Relaxed point defects in AlSbTeCd (Pmn21)

Each is one defect in a periodic cell, named by the atoms that it adds and removes. Nearby atoms may have rearranged, and its site needn't be the most stable one. Unless it was free, the lattice is the bulk crystal's, which may come from another functional.

Cd in place of one Te atom (Al12Cd13Sb12Te11, charge +2), loosely relaxed in r2SCAN+rVV10:
48
Lattice="0 8.9712 -6.3542 0 8.9712 6.3542 13.2854 0 0" pbc="T T T"
Sb 2.208 9.92 -4.973
Sb 11.092 9.922 -4.964
Sb 6.642 9.985 -4.924
Cd 2.616 12.162 -3.488
Cd 10.849 12.139 -3.395
Al 2.241 7.9 -3.252
Al 6.635 7.91 -3.278
Al 11.043 7.906 -3.242
Cd 6.624 12.139 -3.201
Sb 4.441 7.947 -1.772
Sb 8.832 7.925 -1.772
Sb 13.283 7.941 -1.812
Te 13.276 3.342 -1.455
Te 4.431 3.329 -1.432
Te 8.844 3.321 -1.448
Te 4.42 12.319 -1.395
Te 8.871 12.301 -1.399
Cd 12.284 12.318 -0.694
Al 4.451 1.049 -0.092
Al 0.005 1.086 -0.104
Al 8.84 1.071 -0.067
Al 4.427 10 -0.112
Al 8.809 9.977 -0.103
Cd 4.446 5.814 -0.026
Cd 8.842 5.784 -0.027
Cd 13.271 5.805 -0.043
Cd 4.428 14.839 -0.033
Cd 8.784 14.827 -0.014
Al 13.271 9.775 0.055
Cd 0.008 15.063 0.125
Sb 11.005 9.943 1.431
Sb 2.231 10.028 1.408
Sb 6.62 9.988 1.403
Te 6.647 5.638 1.738
Te 2.191 5.7 1.714
Te 11.081 5.672 1.736
Te 2.228 14.589 1.727
Te 6.607 14.599 1.738
Te 11.019 14.577 1.729
Al 6.638 7.924 3.065
Al 2.24 7.955 3.101
Al 11.025 7.898 3.16
Cd 2.223 12.131 3.195
Cd 6.627 12.116 3.156
Cd 11.057 12.09 3.187
Sb 0.001 8.01 4.542
Sb 4.448 7.981 4.57
Sb 8.81 7.986 4.609

Cd in place of one Te atom (Al12Cd13Sb12Te11, charge +4), relaxed in r2SCAN+rVV10:
48
Lattice="0 8.9712 -6.3542 0 8.9712 6.3542 13.2854 0 0" pbc="T T T"
Sb 11.114 9.92 -5.07
Sb 2.263 9.919 -4.997
Sb 6.657 9.962 -4.953
Cd 10.646 12.183 -3.659
Cd 2.627 12.16 -3.518
Al 2.347 7.895 -3.297
Al 6.626 7.883 -3.333
Cd 6.422 12.149 -3.331
Al 11.063 8.109 -3.172
Sb 0.079 7.976 -1.888
Sb 4.489 7.93 -1.774
Sb 8.821 7.882 -1.836
Te 8.83 3.307 -1.465
Te 0.051 3.383 -1.475
Te 8.87 12.304 -1.472
Te 4.458 3.333 -1.448
Te 4.401 12.333 -1.4
Al 8.766 9.906 -0.173
Al 4.469 9.997 -0.163
Al 8.829 1.048 -0.106
Al 0.08 1.138 -0.121
Al 4.48 1.054 -0.135
Cd 8.89 5.779 -0.064
Cd 0.06 5.851 -0.087
Cd 4.487 14.853 -0.064
Cd 4.468 5.797 -0.042
Cd 8.789 14.909 0.02
Al 0.09 9.52 0.173
Cd 11.076 12.332 0.261
Cd 0.097 15.288 0.274
Sb 11.011 9.795 1.403
Sb 2.317 10.024 1.415
Sb 6.636 9.997 1.378
Te 6.697 5.628 1.681
Te 2.222 5.695 1.691
Te 11.137 5.744 1.677
Te 2.317 14.574 1.723
Te 6.63 14.562 1.72
Te 11.074 14.661 1.795
Al 6.635 7.905 2.991
Al 2.318 7.933 3.078
Cd 6.621 12.099 3.142
Cd 2.269 12.129 3.185
Al 11.076 7.794 3.331
Cd 11.084 11.983 3.318
Sb 0.099 8.053 4.547
Sb 4.502 7.978 4.551
Sb 8.778 7.984 4.562

Cd in place of one Te atom (Al12Cd13Sb12Te11, charge -2), loosely relaxed in r2SCAN+rVV10:
48
Lattice="0 8.9712 -6.3542 0 8.9712 6.3542 13.2854 0 0" pbc="T T T"
Sb 2.213 10.007 -4.96
Sb 6.641 9.956 -4.981
Sb 11.065 9.992 -4.974
Al 2.215 7.887 -3.327
Al 11.066 7.881 -3.331
Cd 6.644 12.184 -3.347
Al 6.642 7.924 -3.228
Cd 2.021 11.356 -2.482
Cd 11.265 11.355 -2.514
Sb 13.282 7.792 -1.824
Sb 4.398 7.993 -1.751
Sb 8.886 7.994 -1.752
Te 4.383 3.345 -1.484
Te 8.902 3.349 -1.484
Te 13.283 3.441 -1.46
Te 4.527 12.301 -1.491
Te 8.764 12.304 -1.495
Cd 13.265 12.876 -1.388
Al 0.01 10.224 -0.767
Al 4.412 1.055 -0.115
Al 8.864 1.056 -0.121
Al 0 1.164 -0.109
Al 8.858 10.076 -0.05
Cd 4.399 14.8 -0.107
Cd 8.9 14.805 -0.119
Cd 4.235 5.837 0.015
Cd 9.041 5.841 0.017
Al 4.434 10.073 -0.047
Cd 0.014 15.11 -0.016
Cd 13.283 5.842 0.16
Sb 2.065 9.979 1.214
Sb 11.231 9.986 1.208
Sb 6.646 9.991 1.446
Te 6.639 5.691 1.603
Te 2.24 14.592 1.694
Te 11.056 14.59 1.684
Te 6.652 14.663 1.674
Te 2.187 5.491 1.924
Te 11.093 5.494 1.924
Al 2.179 7.936 2.959
Al 11.111 7.942 2.954
Al 6.641 7.906 3.084
Cd 2.16 12.028 3.072
Cd 11.121 12.032 3.07
Cd 6.642 12.189 3.142
Sb 4.386 7.998 4.512
Sb 8.9 8.004 4.504
Sb 0.001 8.175 4.504

Cd in place of one Te atom (Al12Cd13Sb12Te11, charge -4), relaxed in r2SCAN+rVV10:
48
Lattice="0 8.9712 -6.3542 0 8.9712 6.3542 13.2854 0 0" pbc="T T T"
Sb 6.598 10.037 -4.971
Sb 11.04 9.953 -5.012
Sb 2.179 10.235 -4.806
Cd 12.042 12.146 -3.528
Al 6.615 7.977 -3.287
Al 2.181 8.052 -3.293
Al 11.07 7.957 -3.24
Cd 6.568 12.051 -2.97
Cd 1.179 12.1 -2.095
Sb 4.406 8.023 -1.765
Sb 8.822 8.033 -1.772
Sb 0.003 7.969 -1.734
Te 4.146 12.281 -1.564
Te 9.018 12.275 -1.569
Te 8.894 3.302 -1.475
Te 4.403 3.307 -1.432
Te 13.26 3.304 -1.433
Cd 11.948 12.442 -0.746
Cd 0.515 14.443 -0.537
Al 0.119 10.223 -0.282
Al 0.05 0.974 -0.072
Al 8.83 0.99 -0.111
Cd 8.78 5.845 -0.075
Al 4.414 10.109 -0.081
Al 8.929 10.091 -0.054
Cd 4.42 14.686 -0.051
Al 4.306 0.995 -0.042
Cd 0.052 5.824 -0.011
Cd 4.301 5.863 -0.017
Cd 8.955 14.675 0.006
Sb 11.179 9.901 1.418
Sb 2.211 9.956 1.421
Sb 6.66 10.002 1.401
Te 11.001 5.674 1.644
Te 6.581 5.587 1.715
Te 6.664 14.62 1.737
Te 11.236 14.71 1.695
Te 2.201 5.509 1.805
Te 2.244 14.698 1.793
Al 2.206 7.86 3.016
Cd 11.115 12.175 3.025
Al 6.61 7.884 3.053
Al 11.054 7.883 3.126
Cd 2.181 12.143 3.125
Cd 6.624 12.128 3.181
Sb 0.035 7.949 4.569
Sb 4.402 7.923 4.578
Sb 8.803 7.875 4.589

Cd in place of one Te atom (Al12Cd13Sb12Te11, charge -3, atomic moments summing to 0.4 μB), relaxed in r2SCAN+rVV10:
48
Lattice="0 8.9712 -6.3542 0 8.9712 6.3542 13.2854 0 0" pbc="T T T"
Sb 11.076 9.917 -5.007
Sb 6.6 10.018 -4.958
Sb 2.153 10.256 -4.746
Al 11.079 7.897 -3.253
Al 2.186 8.014 -3.306
Al 6.62 7.956 -3.264
Cd 11.556 12.041 -3.286
Cd 6.518 12.115 -3.098
Cd 1.223 12.029 -2.093
Sb 0.008 7.865 -1.755
Sb 4.4 8.002 -1.76
Sb 8.845 7.996 -1.767
Te 4.203 12.289 -1.55
Te 8.87 12.288 -1.569
Te 8.901 3.318 -1.468
Te 13.272 3.306 -1.452
Te 4.392 3.319 -1.441
Cd 0.593 14.47 -0.694
Cd 11.995 12.462 -0.639
Al 0.163 10.131 -0.378
Al 0.081 1.018 -0.065
Al 8.834 1.025 -0.092
Al 4.444 10.101 -0.092
Al 8.911 10.081 -0.082
Cd 4.437 14.706 -0.054
Al 4.294 1.046 -0.007
Cd 0.083 5.775 0.033
Cd 4.29 5.848 -0.004
Cd 8.849 5.835 -0.026
Cd 8.95 14.715 -0.019
Sb 11.203 9.937 1.334
Sb 2.223 9.964 1.38
Sb 6.672 10.009 1.411
Te 11.249 14.666 1.641
Te 6.594 5.647 1.709
Te 11.064 5.645 1.723
Te 6.677 14.631 1.722
Te 2.219 14.692 1.732
Te 2.21 5.5 1.863
Al 2.22 7.889 3.009
Cd 11.107 12.16 3.03
Al 6.608 7.926 3.092
Al 11.088 7.926 3.105
Cd 2.188 12.151 3.089
Cd 6.628 12.147 3.179
Sb 8.839 7.932 4.581
Sb 0.049 8.012 4.557
Sb 4.388 7.967 4.609

Cd in place of one Te atom (Al12Cd13Sb12Te11, charge -5, atomic moments summing to 0.2 μB), loosely relaxed in r2SCAN+rVV10:
48
Lattice="0 8.9712 -6.3542 0 8.9712 6.3542 13.2854 0 0" pbc="T T T"
Sb 11.009 9.9 -5.014
Sb 6.595 10.056 -4.947
Sb 2.171 10.177 -4.828
Cd 12.003 12.108 -3.556
Al 2.158 8.028 -3.256
Al 6.602 8.002 -3.251
Al 11.059 7.904 -3.228
Cd 6.63 11.913 -2.765
Cd 1.224 11.819 -2.306
Sb 8.818 8.05 -1.761
Sb 13.258 7.997 -1.714
Sb 4.389 8.054 -1.748
Te 4.124 12.329 -1.572
Te 8.887 3.315 -1.452
Te 9.15 12.306 -1.549
Te 4.403 3.325 -1.423
Te 13.246 3.299 -1.397
Cd 0.969 14.33 -0.904
Cd 12.085 12.642 -0.798
Al 0.04 10.283 -0.296
Al 0.019 0.948 -0.081
Al 4.323 1.011 -0.052
Al 8.801 0.984 -0.126
Al 8.932 10.117 -0.064
Al 4.385 10.155 -0.089
Cd 0.02 5.843 -0.012
Cd 4.325 5.887 -0.01
Cd 8.731 5.877 -0.043
Cd 4.397 14.728 -0.039
Cd 8.944 14.687 0.051
Sb 11.152 9.91 1.443
Sb 2.167 10.002 1.404
Sb 6.647 10.002 1.389
Te 10.975 5.692 1.655
Te 11.26 14.672 1.687
Te 6.565 5.549 1.765
Te 2.192 5.574 1.787
Te 6.64 14.632 1.767
Te 2.187 14.694 1.803
Al 2.164 7.919 3.025
Al 6.59 7.876 3.052
Cd 11.102 12.17 3.06
Al 11.039 7.898 3.158
Cd 6.633 12.104 3.198
Cd 2.167 12.156 3.154
Sb 0.009 7.913 4.591
Sb 4.378 7.946 4.569
Sb 8.776 7.856 4.597

Cd in place of one Sb atom (Al12Cd13Sb11Te12, charge +3), relaxed in r2SCAN+rVV10:
48
Lattice="0 8.9712 -6.3542 0 8.9712 6.3542 13.2854 0 0" pbc="T T T"
Sb 2.256 9.945 -5.009
Sb 11.029 9.944 -5.007
Sb 6.642 9.974 -4.921
Al 11.054 7.949 -3.257
Al 2.231 7.951 -3.257
Al 6.642 7.921 -3.25
Cd 2.287 12.082 -3.246
Cd 6.64 12.109 -3.194
Cd 10.995 12.079 -3.241
Sb 0 7.948 -1.829
Sb 4.423 7.953 -1.758
Sb 8.861 7.951 -1.76
Te -0.001 12.246 -1.568
Te 0.004 3.402 -1.478
Te 4.421 12.273 -1.452
Te 8.859 12.273 -1.451
Te 4.477 3.36 -1.422
Te 8.819 3.359 -1.423
Al -0.001 9.992 -0.171
Al 4.483 1.093 -0.101
Al 8.801 1.094 -0.098
Al 4.483 10.005 -0.098
Al 8.795 10.005 -0.101
Cd 4.513 14.74 -0.098
Cd 8.773 14.743 -0.1
Al -0.001 1.247 0.028
Cd 4.454 5.827 -0.006
Cd 8.832 5.826 -0.006
Cd 13.281 5.905 -0.017
Cd 0 14.143 0.44
Sb 6.641 9.994 1.444
Sb 2.182 10.091 1.388
Sb 11.097 10.087 1.383
Te 2.177 5.639 1.747
Te 6.643 14.627 1.729
Te 2.348 14.654 1.724
Te 10.937 14.651 1.724
Te 6.643 5.626 1.755
Te 11.103 5.635 1.751
Al 2.581 7.931 2.867
Al 10.706 7.931 2.868
Al 6.643 7.909 3.06
Cd 6.649 12.166 3.135
Cd 2.305 12.209 3.203
Cd 10.99 12.204 3.199
Cd 13.278 9.108 3.696
Sb 4.496 7.98 4.625
Sb 8.79 7.983 4.624

Cd in place of one Sb atom (Al12Cd13Sb11Te12, charge +5), relaxed in r2SCAN+rVV10:
48
Lattice="0 8.9712 -6.3542 0 8.9712 6.3542 13.2854 0 0" pbc="T T T"
Sb 10.961 9.892 -4.962
Sb 2.319 9.902 -4.95
Sb 6.642 9.901 -4.932
Cd 6.65 12.087 -3.299
Al 2.261 7.9 -3.224
Al 6.64 7.889 -3.228
Al 11.022 7.898 -3.226
Cd 2.315 11.986 -3.127
Cd 10.952 11.982 -3.145
Sb 13.284 7.916 -1.867
Sb 4.437 7.923 -1.724
Sb 8.846 7.936 -1.726
Te 4.506 12.285 -1.457
Te 13.272 12.256 -1.542
Te 8.769 3.343 -1.395
Te 0.013 3.404 -1.41
Te 4.517 3.352 -1.388
Te 8.783 12.283 -1.447
Al 4.661 10.029 -0.172
Al 8.667 10.031 -0.151
Al 13.283 9.962 -0.242
Al 4.496 1.082 -0.11
Al 8.78 1.073 -0.119
Cd 4.524 14.72 -0.068
Cd 8.763 14.715 -0.057
Cd 4.437 5.81 0.022
Cd 8.821 5.806 -0.003
Cd 13.277 6.063 0.1
Al 13.283 1.503 0.414
Cd 13.278 14.155 0.462
Sb 2.257 10 1.311
Sb 11.054 9.996 1.347
Sb 6.652 9.963 1.542
Te 11.083 5.506 1.744
Te 6.637 5.611 1.743
Te 2.35 14.623 1.728
Te 6.639 14.62 1.745
Te 10.93 14.611 1.745
Te 2.175 5.515 1.76
Al 2.769 7.812 2.715
Al 10.509 7.798 2.723
Cd 0.036 10.311 3.015
Al 6.629 7.839 3.113
Cd 6.641 12.191 3.126
Cd 2.46 12.209 3.177
Cd 10.864 12.199 3.214
Sb 8.796 7.932 4.648
Sb 4.465 7.947 4.651

Cd in place of one Sb atom (Al12Cd13Sb11Te12, charge +4, atomic moments summing to 0.4 μB), relaxed in r2SCAN+rVV10:
48
Lattice="0 8.9712 -6.3542 0 8.9712 6.3542 13.2854 0 0" pbc="T T T"
Sb 2.282 9.933 -4.997
Sb 11.01 9.918 -5.009
Sb 6.645 9.948 -4.925
Al 2.242 7.942 -3.249
Al 6.646 7.912 -3.243
Al 11.044 7.934 -3.25
Cd 10.98 12.032 -3.216
Cd 2.29 12.054 -3.212
Cd 6.64 12.095 -3.226
Sb 0 7.948 -1.843
Sb 4.429 7.939 -1.748
Sb 8.86 7.938 -1.745
Te 13.276 12.26 -1.563
Te 0.004 3.422 -1.485
Te 4.486 3.356 -1.413
Te 8.798 3.351 -1.417
Te 8.836 12.247 -1.438
Te 4.444 12.256 -1.441
Al 0.006 9.995 -0.199
Al 4.494 1.09 -0.105
Al 8.792 1.086 -0.11
Al 4.556 9.993 -0.11
Al 8.752 9.988 -0.097
Cd 4.519 14.721 -0.091
Cd 8.77 14.714 -0.094
Cd 4.445 5.818 -0.001
Cd 8.827 5.811 -0.003
Cd 13.28 5.959 0.015
Al 0.006 1.341 0.126
Cd 0 14.151 0.456
Sb 2.191 10.086 1.383
Sb 11.12 10.067 1.405
Sb 6.648 9.98 1.502
Te 2.177 5.602 1.749
Te 11.096 5.582 1.745
Te 6.645 14.629 1.728
Te 10.929 14.646 1.725
Te 2.355 14.657 1.721
Te 6.636 5.608 1.75
Al 2.643 7.896 2.813
Al 10.605 7.874 2.793
Al 6.633 7.867 3.078
Cd 6.64 12.189 3.133
Cd 2.348 12.233 3.198
Cd 10.944 12.224 3.207
Cd 0.029 9.556 3.503
Sb 4.481 7.965 4.636
Sb 8.786 7.958 4.635

Al in place of one Te atom (Al13Cd12Sb12Te11, charge +3), relaxed in r2SCAN+rVV10:
48
Lattice="0 8.9712 -6.3542 0 8.9712 6.3542 13.2854 0 0" pbc="T T T"
Sb 2.214 9.881 -4.946
Sb 11.069 9.891 -4.935
Sb 6.642 9.955 -4.893
Al 2.257 7.834 -3.255
Al 11.027 7.837 -3.252
Al 6.642 7.863 -3.263
Cd 2.429 12.069 -3.336
Cd 10.897 12.08 -3.314
Cd 6.648 12.071 -3.144
Al 13.271 13.989 -2.742
Sb 0 7.924 -1.843
Sb 4.436 7.902 -1.757
Sb 8.846 7.904 -1.756
Te 0.002 3.263 -1.427
Te 4.421 3.285 -1.441
Te 8.865 3.285 -1.44
Te 4.401 12.285 -1.408
Te 8.895 12.287 -1.411
Al 4.462 1.039 -0.057
Al 8.825 1.04 -0.053
Cd 4.558 5.739 -0.061
Cd 8.706 5.741 -0.064
Cd 13.279 5.761 -0.119
Al 4.458 9.975 -0.121
Al 8.83 9.978 -0.121
Al 13.28 1.034 -0.02
Cd 4.484 14.779 -0.022
Cd 8.803 14.779 -0.025
Cd 0 14.967 0.084
Al 0.002 9.566 0.169
Sb 2.268 10.022 1.399
Sb 6.644 9.978 1.393
Sb 11.022 10.03 1.398
Te 11.087 5.69 1.742
Te 2.232 14.559 1.68
Te 6.644 14.56 1.748
Te 11.052 14.563 1.681
Te 6.635 5.599 1.819
Te 2.178 5.685 1.758
Al 6.646 7.937 3.071
Al 2.308 8.002 3.124
Al 10.981 8.003 3.115
Cd 2.205 12.13 3.185
Cd 6.645 12.089 3.167
Cd 11.082 12.136 3.188
Sb 0 8.007 4.5
Sb 4.483 7.957 4.622
Sb 8.81 7.96 4.623

Al in place of one Te atom (Al13Cd12Sb12Te11, charge +5), relaxed in r2SCAN+rVV10:
48
Lattice="0 8.9712 -6.3542 0 8.9712 6.3542 13.2854 0 0" pbc="T T T"
Sb 2.279 9.774 -4.977
Sb 11.005 9.769 -4.974
Sb 6.642 9.956 -4.892
Cd 2.734 11.924 -3.414
Cd 10.566 11.919 -3.408
Al 6.643 7.855 -3.293
Al 2.284 7.785 -3.214
Al 11.001 7.783 -3.21
Cd 6.651 11.997 -3.064
Sb 0.001 7.966 -1.862
Sb 4.468 7.935 -1.757
Sb 8.815 7.935 -1.755
Te 0 3.243 -1.466
Te 4.403 3.267 -1.43
Te 8.883 3.265 -1.431
Te 4.43 12.293 -1.329
Te 8.868 12.29 -1.326
Cd -0.001 5.744 -0.244
Cd 4.749 5.741 -0.182
Cd 8.528 5.738 -0.183
Al 4.505 1.011 -0.095
Al 8.78 1.011 -0.094
Al 4.485 9.964 -0.091
Al 8.799 9.962 -0.086
Cd 4.499 14.788 0.044
Cd 8.791 14.789 0.039
Al 13.283 1.222 0.165
Al 0.001 9.528 0.201
Cd -0.001 15.154 0.29
Sb 2.277 9.99 1.394
Sb 6.64 9.969 1.435
Sb 11.01 9.988 1.393
Te 2.257 14.523 1.725
Te 11.028 14.522 1.726
Te 2.213 5.591 1.788
Te 11.066 5.586 1.786
Te 6.646 14.525 1.796
Te 6.639 5.515 1.852
Al 13.281 6.043 3.002
Al 6.641 7.885 3.024
Al 2.393 8.032 3.15
Al 10.892 8.032 3.151
Cd 2.233 12.081 3.178
Cd 6.643 12.063 3.212
Cd 11.054 12.079 3.176
Sb 4.54 7.903 4.64
Sb 8.745 7.905 4.638
Sb 0 8.089 4.573

Al in place of one Te atom (Al13Cd12Sb12Te11, charge +2, atomic moments summing to 0.4 μB), relaxed in r2SCAN+rVV10:
48
Lattice="0 8.9712 -6.3542 0 8.9712 6.3542 13.2854 0 0" pbc="T T T"
Sb 2.19 9.925 -4.996
Sb 11.059 9.923 -4.99
Sb 6.626 10.017 -4.946
Cd 2.528 12.188 -3.528
Cd 10.63 12.172 -3.524
Al 6.643 7.938 -3.304
Al 11.019 7.886 -3.298
Al 2.263 7.94 -3.242
Cd 6.579 12.144 -3.18
Sb 13.272 7.8 -1.888
Sb 8.836 7.942 -1.795
Sb 4.46 7.964 -1.775
Te 4.429 3.328 -1.474
Te 8.851 3.33 -1.47
Te 13.274 3.286 -1.492
Te 4.319 12.329 -1.402
Te 8.832 12.317 -1.427
Al 0.511 12.14 -0.351
Al 13.263 1.046 -0.116
Al 4.439 1.063 -0.108
Al 8.82 1.058 -0.114
Cd 13.261 5.722 -0.069
Cd 4.445 5.804 -0.06
Cd 8.812 5.802 -0.056
Al 13.239 9.613 -0.052
Al 4.446 10.012 -0.11
Al 8.85 10.003 -0.138
Cd 8.848 14.831 -0.058
Cd 0.074 14.816 -0.041
Cd 4.481 14.86 -0.049
Sb 2.204 10.008 1.377
Sb 6.653 10.017 1.376
Sb 11.049 10.018 1.39
Te 11.083 14.604 1.65
Te 6.622 5.635 1.722
Te 2.186 5.738 1.686
Te 11.064 5.711 1.695
Te 6.662 14.627 1.707
Te 2.295 14.656 1.735
Al 6.635 7.94 3.021
Al 2.204 7.956 3.143
Al 11.035 7.957 3.108
Cd 6.646 12.147 3.128
Cd 11.047 12.174 3.137
Cd 2.222 12.174 3.152
Sb 4.452 8.001 4.545
Sb 8.811 7.985 4.552
Sb 13.26 7.958 4.567

Al in place of one Te atom (Al13Cd12Sb12Te11, charge +4, atomic moments summing to 0.4 μB), relaxed in r2SCAN+rVV10:
48
Lattice="0 8.9712 -6.3542 0 8.9712 6.3542 13.2854 0 0" pbc="T T T"
Sb 2.254 9.832 -4.96
Sb 11.031 9.829 -4.959
Sb 6.643 9.945 -4.887
Cd 2.68 12.017 -3.429
Cd 10.613 12.014 -3.428
Al 6.642 7.852 -3.261
Al 2.264 7.812 -3.243
Al 11.02 7.811 -3.24
Cd 6.648 12.022 -3.096
Sb 0 7.947 -1.853
Sb 4.44 7.9 -1.749
Sb 8.843 7.898 -1.748
Te 0 3.266 -1.436
Te 4.409 3.266 -1.441
Te 8.878 3.264 -1.44
Te 4.427 12.289 -1.349
Te 8.867 12.287 -1.347
Cd -0.001 5.769 -0.167
Al 4.486 1.014 -0.078
Al 8.8 1.011 -0.079
Cd 4.645 5.722 -0.107
Cd 8.634 5.719 -0.107
Al 4.47 9.958 -0.106
Al 8.817 9.956 -0.105
Cd 4.487 14.791 0.022
Cd 8.796 14.791 0.022
Al -0.001 1.117 0.069
Cd 13.283 14.986 0.058
Al 0.002 9.54 0.192
Sb 2.274 10.021 1.398
Sb 6.643 9.962 1.411
Sb 11.014 10.019 1.397
Te 2.212 14.555 1.674
Te 11.071 14.554 1.675
Te 6.64 5.543 1.84
Te 2.15 5.653 1.804
Te 11.131 5.651 1.802
Te 6.642 14.543 1.779
Al 6.643 7.9 3.044
Al 2.353 8.027 3.131
Al 10.936 8.026 3.13
Cd 2.206 12.132 3.176
Cd 6.644 12.069 3.186
Cd 11.08 12.13 3.175
Al 13.282 5.538 3.486
Sb 0.002 8.137 4.492
Sb 4.512 7.925 4.625
Sb 8.776 7.924 4.623

Al in place of one Cd atom (Al25Cd23Sb24Te24, charge +1), relaxed in r2SCAN+rVV10:
96
Lattice="0 8.9712 -12.7083 0 -8.9712 -12.7083 -13.2854 8.9712 0" pbc="T T T"
Sb -2.208 1.029 -23.995
Te -6.644 5.665 -23.683
Cd -6.642 3.168 -22.288
Cd -2.235 3.197 -22.276
Al -11.068 7.946 -22.313
Sb 0.001 -0.95 -20.828
Sb -8.85 7.977 -20.835
Te -8.847 3.342 -20.51
Te -4.432 3.332 -20.506
Te -0.001 3.458 -20.437
Al -4.437 1.055 -19.15
Cd 0.001 -3.131 -19.101
Al 0.001 1.081 -19.106
Cd -8.829 5.829 -19.092
Cd -4.441 5.83 -19.133
Al -8.847 10.025 -19.149
Sb -6.642 1.025 -17.652
Sb -2.226 1.021 -17.659
Sb -11.059 9.993 -17.657
Te -2.113 5.685 -17.427
Te -2.225 -3.298 -17.346
Te -11.061 5.672 -17.343
Te -6.605 5.663 -17.319
Al -6.65 -1.026 -15.966
Al -2.217 -1.034 -15.969
Al -11.068 7.937 -15.97
Al -6.632 7.945 -15.967
Al -2.187 7.982 -15.981
Cd -11.066 3.199 -15.91
Cd -6.63 3.17 -15.908
Cd -2.19 3.165 -15.926
Cd -11.094 12.137 -15.925
Sb -8.88 -1.006 -14.494
Sb -4.431 -0.991 -14.482
Sb 0.001 -0.981 -14.489
Sb -8.853 7.979 -14.485
Sb -4.403 7.965 -14.492
Te -0.001 -5.627 -14.154
Te -8.849 3.339 -14.153
Te -4.398 3.34 -14.154
Te -8.887 12.311 -14.153
Te 0 3.345 -14.14
Al 0.001 -7.892 -12.781
Cd -0.001 -3.132 -12.755
Al -8.87 1.061 -12.8
Al -4.412 1.054 -12.785
Al -13.284 10.027 -12.784
Al -8.873 10.023 -12.787
Al -4.415 10.032 -12.798
Cd -4.439 -3.141 -12.747
Cd -8.847 5.832 -12.746
Cd -4.424 5.827 -12.734
Cd 0.001 5.836 -12.725
Cd -8.861 14.798 -12.735
Sb -11.076 1.031 -11.287
Sb -6.644 1.02 -11.321
Sb -2.198 1.002 -11.275
Sb -11.085 9.975 -11.274
Sb -6.641 9.991 -11.321
Te -2.214 -3.307 -10.985
Te -11.072 5.665 -10.985
Te -6.642 5.665 -10.975
Te -2.211 5.67 -10.964
Te -11.073 14.642 -10.963
Al -2.217 -1.064 -9.591
Al -6.647 -1.026 -9.628
Cd -11.053 3.198 -9.566
Cd -6.642 3.168 -9.58
Cd -2.219 3.174 -9.562
Al -11.068 7.908 -9.59
Al -6.639 7.945 -9.628
Al -2.216 7.944 -9.604
Cd -11.065 12.147 -9.56
Sb -4.437 -0.976 -8.132
Sb -8.848 7.995 -8.129
Sb -4.435 7.977 -8.127
Sb -0.001 -1.104 -8.027
Te -8.854 3.329 -7.799
Te -4.436 3.344 -7.803
Te -0.001 3.314 -7.796
Al -4.438 1.074 -6.443
Al 0 1.055 -6.406
Cd -8.841 5.827 -6.427
Cd -4.458 5.83 -6.384
Al -8.846 10.045 -6.44
Al 0 -3.205 -6.342
Sb -2.223 1.054 -4.951
Sb -11.062 10.025 -4.951
Sb -6.641 1.025 -4.944
Te -11.17 5.685 -4.721
Te -6.681 5.662 -4.609
Al -11.097 7.981 -3.273
Cd -6.656 3.169 -3.199
Cd -2.22 3.201 -3.204
Sb -13.284 7.99 -1.759
Te -4.436 3.338 -1.444

Te in place of one Sb atom (Al24Cd24Sb23Te25, charge +1), relaxed in r2SCAN+rVV10:
96
Lattice="0 8.9712 -12.7083 0 -8.9712 -12.7083 -13.2854 8.9712 0" pbc="T T T"
Sb -2.214 0.996 -24.031
Te -6.641 5.642 -23.689
Cd -2.235 3.131 -22.282
Cd -6.639 3.151 -22.282
Al -11.069 7.926 -22.332
Sb 0 -1.013 -20.846
Sb -8.852 7.961 -20.848
Te -8.848 3.331 -20.508
Te -4.431 3.317 -20.509
Te -0.001 3.306 -20.539
Al -4.427 1.038 -19.158
Al -8.859 10.007 -19.155
Cd 0 -3.157 -19.093
Al 0 1.031 -19.144
Cd -8.859 5.821 -19.097
Cd -4.451 5.796 -19.099
Sb -6.635 1.004 -17.661
Sb -2.217 0.997 -17.669
Sb -11.07 9.968 -17.666
Te -2.213 -3.331 -17.331
Te -11.071 5.637 -17.332
Te -6.651 5.645 -17.326
Te -2.229 5.655 -17.34
Al -2.217 -1.052 -15.977
Al -6.635 -1.048 -15.973
Al -11.068 7.917 -15.978
Al -6.649 7.923 -15.972
Al -2.214 7.922 -15.964
Cd -11.071 3.146 -15.93
Cd -2.213 3.14 -15.922
Cd -6.644 3.153 -15.918
Cd -11.07 12.11 -15.921
Sb -8.851 -1.006 -14.493
Sb -4.422 -1.015 -14.482
Sb 0 -1.013 -14.499
Sb -8.863 7.956 -14.483
Sb -4.432 7.964 -14.492
Te -13.283 3.315 -14.165
Te -8.867 3.324 -14.158
Te -4.424 3.315 -14.151
Te -13.284 12.293 -14.154
Te -8.862 12.288 -14.149
Al -0.001 -7.93 -12.806
Cd -0.001 -3.16 -12.769
Al -8.856 1.044 -12.806
Al -4.434 1.035 -12.797
Al 0 1.036 -12.819
Cd -4.433 5.814 -12.752
Cd -0.001 5.819 -12.753
Al -8.852 10.006 -12.798
Al -4.429 10.014 -12.805
Cd -8.853 14.788 -12.752
Cd -4.425 -3.16 -12.741
Cd -8.863 5.812 -12.74
Sb -11.072 0.995 -11.325
Sb -6.646 1.005 -11.314
Sb -2.201 1.028 -11.311
Sb -11.085 10 -11.312
Sb -6.641 9.975 -11.314
Te -2.191 -3.331 -10.961
Te -11.096 5.639 -10.96
Te -6.647 5.642 -10.983
Te -2.215 5.653 -10.988
Te -11.072 14.625 -10.989
Al -2.285 -1.042 -9.671
Al -11 7.93 -9.672
Al -6.644 -1.05 -9.633
Cd -11.051 3.128 -9.573
Cd -6.649 3.152 -9.573
Cd -2.239 3.179 -9.568
Al -6.642 7.92 -9.635
Al -2.217 7.926 -9.623
Cd -11.046 12.149 -9.569
Sb -4.431 -1.014 -8.115
Te 0 -1.02 -8.121
Sb -8.854 7.958 -8.115
Sb -4.435 7.959 -8.14
Te -8.856 3.314 -7.799
Te -4.439 3.333 -7.801
Te 0 3.308 -7.819
Al -4.45 1.059 -6.453
Al -8.835 10.028 -6.451
Al 0.001 1.104 -6.385
Cd -8.832 5.796 -6.393
Cd -4.426 5.822 -6.389
Cd -13.283 5.688 -6.321
Sb -6.65 1.004 -4.952
Sb -2.233 0.984 -4.967
Sb -11.051 9.953 -4.966
Te -6.634 5.646 -4.618
Te -11.053 5.653 -4.634
Al -11.07 7.92 -3.255
Cd -2.212 3.148 -3.221
Cd -6.643 3.153 -3.21
Sb 0 -1.007 -1.786
Te -4.42 3.321 -1.451
